Relaxed structures from a DFT study of Fe on Ga's site at the threading screw (c-type) dislocation in GaN (P63mc)

They can include metastable forms and reference structures, such as a clean host or a free molecule. Learned potentials proposed many of the starting structures, and made any amorphous part.

The defect in the dipole's cell (FeGa335N336, charge -1, net moment 4 μB), relaxed in r2SCAN:
672
Lattice="17.5781 -19.2567 2.5678 20.6375 19.2567 -2.5087 0 0 10.3674" pbc="T T T"
N 15.379 13.296 -1.376
N 16.967 10.534 -1.331
N 23.313 10.561 -1.301
N 24.895 13.328 -1.288
N 20.138 10.552 -1.238
N 18.544 13.315 -1.179
N 21.72 13.324 -1.154
N 23.292 16.093 -0.984
Ga 13.75 8.702 -0.912
Ga 26.525 8.721 -0.89
N 20.114 16.086 -0.937
Ga 15.346 11.452 -0.79
Ga 15.347 5.951 -0.657
Ga 24.936 5.972 -0.684
Ga 16.944 8.703 -0.679
Ga 23.333 8.721 -0.668
Ga 24.926 11.472 -0.73
Ga 20.139 8.715 -0.596
Ga 18.535 11.461 -0.612
Ga 21.731 11.468 -0.593
Ga 16.93 14.212 -0.561
Ga 18.547 5.961 -0.51
Ga 21.743 5.97 -0.518
Ga 20.124 14.214 -0.451
Ga 23.32 14.22 -0.504
Ga 23.351 3.225 -0.365
Ga 16.958 3.213 -0.329
Ga 20.156 3.219 -0.287
N 4.253 3.241 -0.246
Ga 18.512 16.958 -0.227
Ga 21.702 16.964 -0.217
Ga 12.197 0.464 0.021
Ga 15.385 0.469 -0.01
Ga 18.573 0.47 -0.002
Ga 21.76 0.477 -0.001
N 32.834 3.24 0.016
N 7.497 3.231 0.062
N 9.263 0.389 0.237
Ga 2.636 2.289 0.238
Ga 23.386 -2.265 0.367
Ga 5.83 2.287 0.357
Ga 34.465 2.276 0.399
N 28.24 -3.2 0.484
Ga 13.823 -2.282 0.481
N 9.054 5.952 0.505
N 31.236 5.973 0.476
Ga 26.578 -2.245 0.587
N 29.601 3.23 0.63
Ga 31.27 2.281 0.683
N 10.62 8.706 0.699
N 29.657 8.732 0.735
Ga 24.98 -5.013 0.777
N 8.946 -3.146 0.778
N 10.74 3.216 0.81
N 7.428 -5.926 0.921
Ga 12.241 -5.023 0.908
Ga 10.632 -2.243 0.939
Ga 9.052 2.387 0.875
Ga 7.396 5.034 0.876
Ga 32.878 5.029 0.859
N 28.07 5.966 0.925
N 12.222 5.947 0.975
N 13.793 8.7 1.044
Ga 10.648 -7.771 1.142
Ga 26.564 -7.781 1.083
N 26.486 8.731 1.066
Ga 28.144 -4.997 1.195
N 31.395 -3.191 1.168
Ga 8.987 7.782 1.152
N 15.391 11.444 1.164
N 24.899 11.496 1.225
N 5.813 -3.165 1.319
N 26.503 3.166 1.308
Ga 29.715 5.018 1.314
N 15.373 5.923 1.3
N 24.908 5.951 1.271
N 16.965 8.689 1.275
N 23.316 8.719 1.286
N 18.554 11.466 1.342
Ga 9.061 -4.986 1.364
N 13.8 3.139 1.439
Ga 10.584 5.027 1.393
N 18.554 5.933 1.445
N 21.734 5.945 1.437
N 20.14 8.707 1.358
N 21.726 11.48 1.361
N 16.977 14.23 1.394
Ga 7.476 -7.774 1.498
Ga 29.737 -7.786 1.451
N 34.518 -3.168 1.532
Ga 29.758 -2.168 1.484
Ga 12.164 7.791 1.54
Ga 28.115 7.796 1.542
N 20.138 14.238 1.502
N 23.309 14.252 1.451
N 28.319 0.348 1.592
N 16.973 3.167 1.628
N 23.341 3.175 1.594
Ga 31.321 -5.041 1.705
N 7.163 -0.372 1.667
N 20.156 3.177 1.669
Ga 13.755 10.542 1.654
Ga 26.522 10.561 1.716
N 18.55 16.996 1.727
N 21.715 17.002 1.738
Ga 5.875 -5.033 1.787
N 4.166 -0.391 1.811
Ga 28.138 2.274 1.795
Ga 26.537 5.038 1.802
Ga 15.347 7.785 1.843
Ga 24.933 7.802 1.844
Ga 7.396 -2.253 1.892
N 1.027 -0.409 1.862
N 32.889 -0.383 1.905
N 36.073 -0.41 1.934
N 15.411 0.396 1.946
N 24.983 0.401 1.896
Ga 13.753 5.03 1.87
Ga 16.95 10.529 1.899
Ga 23.334 10.556 1.928
Ga 15.366 13.264 1.854
Ga 24.928 13.315 1.939
N 12.25 0.293 1.976
N 18.586 0.418 1.953
N 21.775 0.42 1.953
Ga 18.546 7.79 1.998
Ga 21.741 7.8 1.998
Ga 20.139 10.546 1.992
N 29.565 -0.274 2.07
Ga 12.231 2.222 2.055
Ga 16.952 5.043 2.096
Ga 23.346 5.049 2.072
Ga 18.539 13.29 2.05
Ga 21.732 13.301 2.074
Ga 4.248 -2.281 2.193
Ga 32.897 -2.302 2.178
N 2.623 2.352 2.194
Ga 20.15 5.048 2.156
Ga 23.322 16.056 2.243
N 15.41 -16.022 2.315
N 18.618 -16.02 2.257
N 17.012 -2.337 2.274
N 20.204 -2.329 2.251
N 23.411 -2.332 2.324
Ga 8.805 0.345 2.311
Ga 15.382 2.29 2.316
Ga 24.956 2.297 2.254
N 5.807 2.38 2.306
Ga 20.127 16.043 2.291
N 13.834 -2.36 2.432
Ga 18.568 2.3 2.39
Ga 21.76 2.304 2.379
N 34.449 2.346 2.356
N 17.008 -13.285 2.508
N 20.216 -13.283 2.514
N 18.609 -5.072 2.481
N 21.808 -5.067 2.527
N 18.61 -10.547 2.608
N 17.009 -7.812 2.63
N 20.211 -7.808 2.615
N 15.415 -5.079 2.583
N 26.654 -2.371 2.554
Ga 2.603 0.462 2.596
Ga 5.718 0.474 2.588
N 13.801 -13.281 2.66
N 23.428 -13.288 2.694
N 15.406 -10.548 2.687
N 21.816 -10.546 2.686
N 25.007 -5.056 2.731
Ga 17.005 -0.453 2.695
Ga 26.578 -0.451 2.685
Ga 20.185 -0.447 2.69
Ga 23.38 -0.438 2.702
Ga 34.487 0.445 2.704
Ga 31.36 0.539 2.701
Ga 37.658 0.454 2.676
N 31.237 2.422 2.659
Ga 17.021 -16.971 2.812
N 13.811 -7.814 2.796
N 23.412 -7.803 2.754
Ga 13.845 -0.458 2.751
N 8.965 2.271 2.83
N 7.424 5.061 2.829
N 32.85 5.079 2.815
N 25.017 -10.55 2.919
N 12.201 -10.535 2.912
N 12.23 -5.09 2.86
N 10.678 -2.42 2.898
N 26.602 -7.797 3.039
Ga 18.614 -3.201 2.972
Ga 21.804 -3.19 3.003
Ga 4.204 3.213 2.98
Ga 15.422 -14.223 3.133
Ga 18.611 -14.219 3.065
N 10.608 -7.77 3.099
Ga 15.442 -3.209 3.064
Ga 10.717 -0.534 3.107
N 9.032 7.769 3.11
Ga 21.796 -14.219 3.151
Ga 17.017 -11.469 3.241
Ga 20.203 -11.464 3.242
Ga 17.025 -5.96 3.202
Ga 20.207 -5.951 3.178
N 28.206 -5.062 3.156
Ga 25.01 -3.164 3.175
Ga 32.871 3.198 3.247
Ga 15.429 -8.718 3.343
Ga 18.613 -8.711 3.257
Ga 21.797 -8.706 3.323
Ga 23.391 -5.941 3.305
N 9.008 -4.991 3.325
Ga 7.379 3.181 3.274
N 29.631 5.024 3.277
Ga 13.829 -11.466 3.391
Ga 23.386 -11.465 3.405
N 29.787 -7.796 3.41
Ga 13.851 -5.974 3.383
Ga 12.3 -3.24 3.364
N 10.628 4.974 3.355
Ga 24.975 -8.708 3.539
N 7.432 -7.754 3.456
N 29.945 -2.457 3.469
N 12.204 7.756 3.498
N 28.067 7.794 3.499
Ga 12.237 -8.706 3.571
Ga 26.558 -5.944 3.606
N 13.789 10.533 3.61
Ga 10.65 -11.469 3.682
Ga 10.653 -5.935 3.727
N 31.415 -5.079 3.655
N 5.844 -4.981 3.745
Ga 28.216 -3.218 3.697
N 27.946 2.221 3.746
Ga 8.98 5.929 3.729
Ga 31.282 5.936 3.704
N 26.487 10.563 3.672
N 13.795 4.989 3.827
N 26.461 5.033 3.757
N 15.376 7.767 3.798
N 24.895 7.801 3.798
N 15.383 13.301 3.806
Ga 9.062 -8.698 3.902
Ga 28.15 -8.708 3.873
N 7.428 -2.172 3.85
Ga 29.605 3.185 3.882
Ga 10.573 8.705 3.926
N 16.966 10.536 3.852
N 20.138 10.553 3.945
N 23.312 10.562 3.882
N 24.895 13.328 3.896
Ga 29.747 -5.962 4.046
Ga 9.078 -3.166 3.982
N 12.241 2.179 4
Ga 10.566 3.141 4.002
N 23.305 5.033 4.025
N 18.553 7.781 3.951
N 21.725 7.794 3.952
Ga 29.7 8.714 3.962
N 18.545 13.316 4.006
N 21.721 13.324 4.029
Ga 7.476 -5.933 4.148
N 32.989 -2.263 4.125
N 4.255 -2.233 4.149
Ga 29.683 -0.678 4.132
N 16.965 5.014 4.05
N 20.138 5.027 4.109
N 24.867 2.262 4.207
Ga 12.155 5.936 4.201
Ga 28.104 5.961 4.153
N 20.122 16.084 4.247
N 23.295 16.092 4.199
N 15.379 2.249 4.269
N 18.553 2.265 4.344
N 21.719 2.272 4.332
Ga 13.749 8.705 4.272
Ga 26.521 8.722 4.294
Ga 31.378 -3.283 4.42
Ga 15.346 11.457 4.393
Ga 5.896 -3.178 4.544
N 2.65 0.502 4.547
N 5.851 0.536 4.52
Ga 15.345 5.953 4.527
Ga 24.925 5.977 4.498
Ga 16.942 8.705 4.504
Ga 23.331 8.724 4.515
Ga 24.925 11.473 4.453
N 26.295 -0.575 4.596
N 16.965 -0.492 4.648
N 20.136 -0.488 4.641
N 23.273 -0.492 4.648
N 34.507 0.49 4.65
N 37.682 0.494 4.628
Ga 26.509 3.23 4.556
Ga 20.137 8.716 4.587
Ga 18.534 11.462 4.572
Ga 21.731 11.469 4.591
Ga 16.931 14.215 4.626
N 13.77 -0.508 4.708
N 31.294 0.403 4.663
Ga 13.742 3.203 4.661
Ga 18.543 5.964 4.673
Ga 21.736 5.973 4.666
Ga 20.126 14.213 4.732
Ga 23.321 14.22 4.68
N 17.01 -16.915 4.768
Ga 34.52 -3.223 4.765
Ga 23.327 3.23 4.823
N 18.588 -3.23 4.926
Ga 7.507 -0.404 4.904
Ga 27.891 0.433 4.943
N 4.252 3.241 4.937
Ga 16.952 3.215 4.854
Ga 20.143 3.223 4.898
N 18.607 -14.174 5.019
N 15.386 -3.233 5.021
N 21.788 -3.231 4.958
Ga 4.26 -0.45 5.044
Ga 18.522 16.96 4.956
Ga 21.707 16.965 4.967
N 15.408 -14.179 5.088
N 21.804 -14.166 5.104
N 20.204 -5.968 5.132
N 24.997 -3.24 5.133
Ga 1.061 -0.46 5.09
Ga 32.895 -0.488 5.101
N 10.463 -0.405 5.088
N 17.006 -11.442 5.194
N 20.208 -11.439 5.195
N 18.606 -8.705 5.21
N 16.999 -5.969 5.156
Ga 36.091 -0.47 5.159
Ga 12.195 0.464 5.205
Ga 15.379 0.469 5.174
Ga 18.557 0.47 5.181
Ga 21.719 0.477 5.181
Ga 24.855 0.483 5.154
N 7.496 3.231 5.245
N 32.802 3.199 5.206
N 13.804 -11.442 5.346
N 15.402 -8.705 5.297
N 21.811 -8.708 5.276
N 13.792 -5.964 5.34
N 23.409 -5.973 5.261
N 12.163 -3.206 5.328
N 23.411 -11.449 5.359
N 9.263 0.389 5.419
Ga 2.636 2.289 5.421
Ga 15.417 -16.059 5.542
Ga 18.604 -16.049 5.485
N 12.197 -8.703 5.528
N 25.015 -8.717 5.495
Ga 17.001 -2.284 5.503
Ga 20.186 -2.281 5.478
Ga 23.371 -2.269 5.544
Ga 5.83 2.287 5.541
N 10.606 -11.466 5.64
N 26.619 -5.954 5.565
Ga 34.457 2.263 5.581
Ga 17.012 -13.302 5.737
Ga 20.195 -13.296 5.743
N 10.588 -5.935 5.687
Ga 18.606 -5.036 5.71
N 28.268 -3.151 5.671
Ga 13.821 -2.283 5.664
N 9.053 5.95 5.688
N 31.226 5.958 5.661
Ga 18.606 -10.545 5.838
N 28.199 -8.724 5.83
Ga 20.201 -7.789 5.845
Ga 15.422 -5.039 5.813
Ga 21.792 -5.032 5.755
Ga 26.551 -2.252 5.77
Ga 31.223 2.204 5.847
N 29.557 3.185 5.833
Ga 13.831 -13.302 5.887
Ga 23.378 -13.3 5.92
Ga 15.422 -10.548 5.917
Ga 21.792 -10.543 5.915
N 9.019 -8.7 5.858
Ga 17.015 -7.792 5.86
N 10.619 8.704 5.883
N 29.657 8.732 5.918
Ga 13.829 -7.793 6.026
Ga 23.386 -7.788 5.983
N 29.792 -5.947 6.003
Ga 24.97 -5.023 5.961
N 8.947 -3.146 5.961
N 10.739 3.216 5.993
Ga 32.864 5.006 6.037
Ga 24.979 -10.551 6.146
Ga 12.234 -10.549 6.139
N 7.429 -5.926 6.105
Ga 12.24 -5.024 6.092
Ga 10.632 -2.244 6.123
Ga 9.051 2.386 6.058
Ga 7.395 5.033 6.059
N 28.064 5.97 6.107
N 12.221 5.947 6.158
N 13.791 8.702 6.227
Ga 10.647 -7.773 6.326
Ga 26.567 -7.777 6.264
Ga 8.985 7.781 6.336
N 26.486 8.734 6.25
N 15.389 11.443 6.346
Ga 28.15 -4.98 6.37
N 31.401 -3.164 6.362
N 24.898 11.498 6.409
Ga 9.061 -4.986 6.548
N 5.814 -3.165 6.503
N 26.449 3.243 6.51
Ga 29.701 4.997 6.489
N 15.37 5.924 6.484
N 24.887 5.979 6.453
N 16.963 8.69 6.458
N 20.136 8.711 6.541
N 23.308 8.73 6.469
N 18.55 11.471 6.526
N 21.722 11.485 6.544
Ga 29.737 -7.78 6.638
N 13.797 3.14 6.622
Ga 10.583 5.027 6.577
N 18.549 5.936 6.628
N 21.725 5.952 6.621
N 16.966 14.237 6.581
N 23.306 14.254 6.635
Ga 7.476 -7.774 6.682
N 34.527 -3.165 6.724
Ga 12.163 7.791 6.724
Ga 28.116 7.798 6.726
N 20.133 14.241 6.686
Ga 29.776 -2.173 6.776
N 7.165 -0.372 6.85
N 27.728 0.49 6.774
N 16.966 3.169 6.811
N 23.312 3.19 6.778
Ga 13.75 10.544 6.836
Ga 31.33 -5.027 6.879
N 20.143 3.182 6.853
Ga 26.522 10.564 6.9
N 18.535 17 6.91
N 21.709 17.003 6.922
Ga 5.875 -5.033 6.971
N 1.042 -0.41 7.045
N 4.172 -0.391 6.995
Ga 28.049 2.266 7.014
Ga 26.515 5.078 6.99
Ga 15.345 7.787 7.026
Ga 24.925 7.818 7.029
Ga 15.361 13.258 7.039
Ga 7.397 -2.254 7.075
N 36.116 -0.409 7.116
N 33.001 -0.35 7.066
N 15.402 0.397 7.13
N 18.564 0.42 7.137
N 21.717 0.425 7.137
N 24.834 0.407 7.106
Ga 13.751 5.031 7.053
Ga 16.948 10.53 7.082
Ga 23.33 10.563 7.112
Ga 24.926 13.317 7.123
N 12.245 0.293 7.161
Ga 12.229 2.222 7.239
Ga 18.544 7.792 7.182
Ga 21.737 7.805 7.182
Ga 20.136 10.55 7.175
Ga 18.533 13.296 7.234
Ga 16.949 5.044 7.28
Ga 20.145 5.051 7.34
Ga 23.337 5.059 7.255
Ga 21.728 13.305 7.258
N 18.616 -16.021 7.44
Ga 4.25 -2.281 7.377
N 20.186 -2.33 7.435
Ga 32.914 -2.262 7.352
N 29.991 -0.378 7.427
Ga 24.931 2.305 7.42
N 2.628 2.352 7.377
Ga 23.318 16.058 7.426
N 15.402 -16.027 7.498
N 17.004 -2.337 7.458
N 23.37 -2.336 7.504
Ga 8.806 0.345 7.494
Ga 15.379 2.29 7.5
N 5.81 2.38 7.49
N 34.477 2.359 7.541
Ga 20.117 16.047 7.474
N 13.83 -2.36 7.616
Ga 18.56 2.301 7.574
Ga 21.745 2.306 7.562
N 17.004 -13.289 7.691
N 20.214 -13.285 7.698
N 18.603 -5.075 7.665
N 21.796 -5.074 7.71
N 26.575 -2.351 7.744
N 13.789 -13.295 7.844
N 18.607 -10.55 7.792
N 17.006 -7.815 7.814
N 20.206 -7.812 7.799
N 15.412 -5.081 7.767
Ga 2.612 0.463 7.78
Ga 5.721 0.474 7.772
N 31.287 2.446 7.832
N 23.426 -13.291 7.877
N 15.401 -10.554 7.871
N 21.813 -10.55 7.869
N 23.405 -7.81 7.937
N 24.987 -5.067 7.916
Ga 13.84 -0.458 7.936
Ga 16.993 -0.453 7.88
Ga 20.154 -0.448 7.876
Ga 23.305 -0.442 7.892
Ga 26.481 -0.41 7.855
Ga 34.549 0.457 7.888
Ga 37.682 0.457 7.861
Ga 31.518 0.575 7.938
Ga 17.018 -16.972 7.993
N 13.809 -7.817 7.98
N 12.228 -5.091 8.044
N 8.966 2.271 8.014
N 7.424 5.061 8.013
N 32.864 5.102 7.992
N 25.014 -10.556 8.101
N 12.197 -10.541 8.096
N 10.676 -2.421 8.083
Ga 18.608 -14.221 8.248
N 26.593 -7.811 8.219
Ga 15.437 -3.211 8.248
Ga 18.604 -3.204 8.156
Ga 21.78 -3.199 8.186
Ga 4.208 3.214 8.164
Ga 15.417 -14.227 8.315
Ga 21.794 -14.22 8.334
N 10.608 -7.771 8.283
N 28.168 -5.081 8.324
Ga 24.961 -3.175 8.348
Ga 10.715 -0.535 8.293
N 9.032 7.767 8.294
Ga 17.015 -11.472 8.424
Ga 20.2 -11.466 8.426
Ga 18.609 -8.714 8.441
Ga 17.021 -5.963 8.386
Ga 20.199 -5.956 8.362
Ga 32.909 3.228 8.421
N 29.648 5.033 8.448
Ga 15.426 -8.722 8.527
Ga 21.792 -8.71 8.507
Ga 23.377 -5.949 8.49
N 9.008 -4.991 8.509
Ga 12.298 -3.241 8.548
Ga 7.38 3.181 8.458
N 10.629 4.973 8.539
Ga 13.824 -11.475 8.574
Ga 23.383 -11.469 8.588
N 7.433 -7.754 8.64
N 29.78 -7.794 8.594
Ga 13.849 -5.976 8.567
Ga 24.968 -8.716 8.722
N 29.821 -2.587 8.705
N 12.205 7.754 8.682
N 28.072 7.792 8.683
Ga 12.235 -8.71 8.755
Ga 26.536 -5.963 8.786
N 31.411 -5.094 8.827
N 13.79 10.529 8.793
Ga 10.646 -11.478 8.865
Ga 10.652 -5.936 8.911
N 5.843 -4.98 8.929
Ga 28.089 -3.244 8.88
N 26.479 5.032 8.949
Ga 8.981 5.928 8.913
Ga 31.294 5.947 8.883
N 26.488 10.562 8.856
N 7.427 -2.171 9.035
N 28.038 2.234 8.976
Ga 29.693 3.195 9.032
N 13.797 4.987 9.011
N 15.377 7.765 8.982
N 24.899 7.798 8.984
Ga 9.062 -8.699 9.085
Ga 28.146 -8.71 9.056
N 18.555 7.779 9.135
N 21.727 7.792 9.136
Ga 10.573 8.702 9.11
Ga 29.703 8.716 9.146
Ga 29.728 -5.954 9.221
Ga 9.077 -3.166 9.166
N 12.243 2.179 9.185
Ga 10.568 3.141 9.187
N 16.969 5.013 9.234
N 23.314 5.032 9.21
Ga 7.476 -5.933 9.332
N 4.253 -2.233 9.333
N 32.948 -2.242 9.306
Fe 30.084 -0.836 9.269
N 20.144 5.025 9.294
Ga 28.121 5.958 9.336
N 24.903 2.271 9.379
Ga 12.156 5.935 9.385
N 15.384 2.248 9.454
N 18.562 2.265 9.528
N 21.739 2.271 9.518
Ga 31.36 -3.32 9.604
Ga 5.894 -3.177 9.728
N 2.647 0.502 9.733
N 5.85 0.535 9.705
Ga 26.546 3.222 9.721
N 16.976 -0.49 9.835
N 20.164 -0.483 9.832
N 23.344 -0.484 9.847
N 26.521 -0.474 9.834
N 34.488 0.494 9.846
N 37.674 0.495 9.816
Ga 13.746 3.202 9.845
Ga 34.498 -3.212 9.942
N 13.775 -0.507 9.892
Ga 28.193 0.46 9.944
N 17.023 -16.912 9.951
N 31.273 0.52 9.954
N 18.595 -3.227 10.111
N 21.8 -3.225 10.144
Ga 7.507 -0.404 10.089
N 18.611 -14.171 10.203
N 15.389 -3.231 10.205
Ga 4.258 -0.45 10.229
N 15.416 -14.169 10.271
N 21.805 -14.166 10.288
N 17.002 -5.966 10.34
N 20.207 -5.965 10.317
N 25.016 -3.218 10.312
Ga 1.056 -0.46 10.275
Ga 32.876 -0.472 10.319
Ga 36.082 -0.469 10.347
N 10.464 -0.405 10.273
Ga 24.951 0.497 10.302
N 17.009 -11.437 10.378
N 20.21 -11.437 10.379
N 18.608 -8.702 10.394
N 23.415 -5.965 10.447
N 13.809 -11.432 10.528
N 23.411 -11.449 10.543
N 15.404 -8.701 10.48
N 21.813 -8.705 10.461
N 13.793 -5.962 10.523
N 12.165 -3.205 10.511
Ga 15.437 -16.047 10.725
Ga 18.612 -16.046 10.669
N 12.198 -8.699 10.711
N 25.013 -8.721 10.679
N 26.614 -5.966 10.748
Ga 17.005 -2.283 10.687
Ga 20.194 -2.279 10.664
N 10.61 -11.458 10.822
Ga 17.019 -13.296 10.921
Ga 20.198 -13.293 10.927
N 10.589 -5.934 10.87
Ga 18.609 -5.034 10.895
Ga 21.796 -5.028 10.941
Ga 18.609 -10.541 11.022
N 9.019 -8.698 11.042
N 28.196 -8.729 11.014
Ga 17.018 -7.789 11.044
Ga 20.203 -7.786 11.03
Ga 15.423 -5.037 10.997
Ga 13.842 -13.289 11.07
Ga 23.379 -13.3 11.104
Ga 15.426 -10.542 11.1
Ga 21.794 -10.541 11.099
Ga 13.831 -7.79 11.209
Ga 23.389 -7.784 11.167
N 29.788 -5.957 11.181
Ga 24.979 -10.552 11.33
Ga 12.238 -10.544 11.322
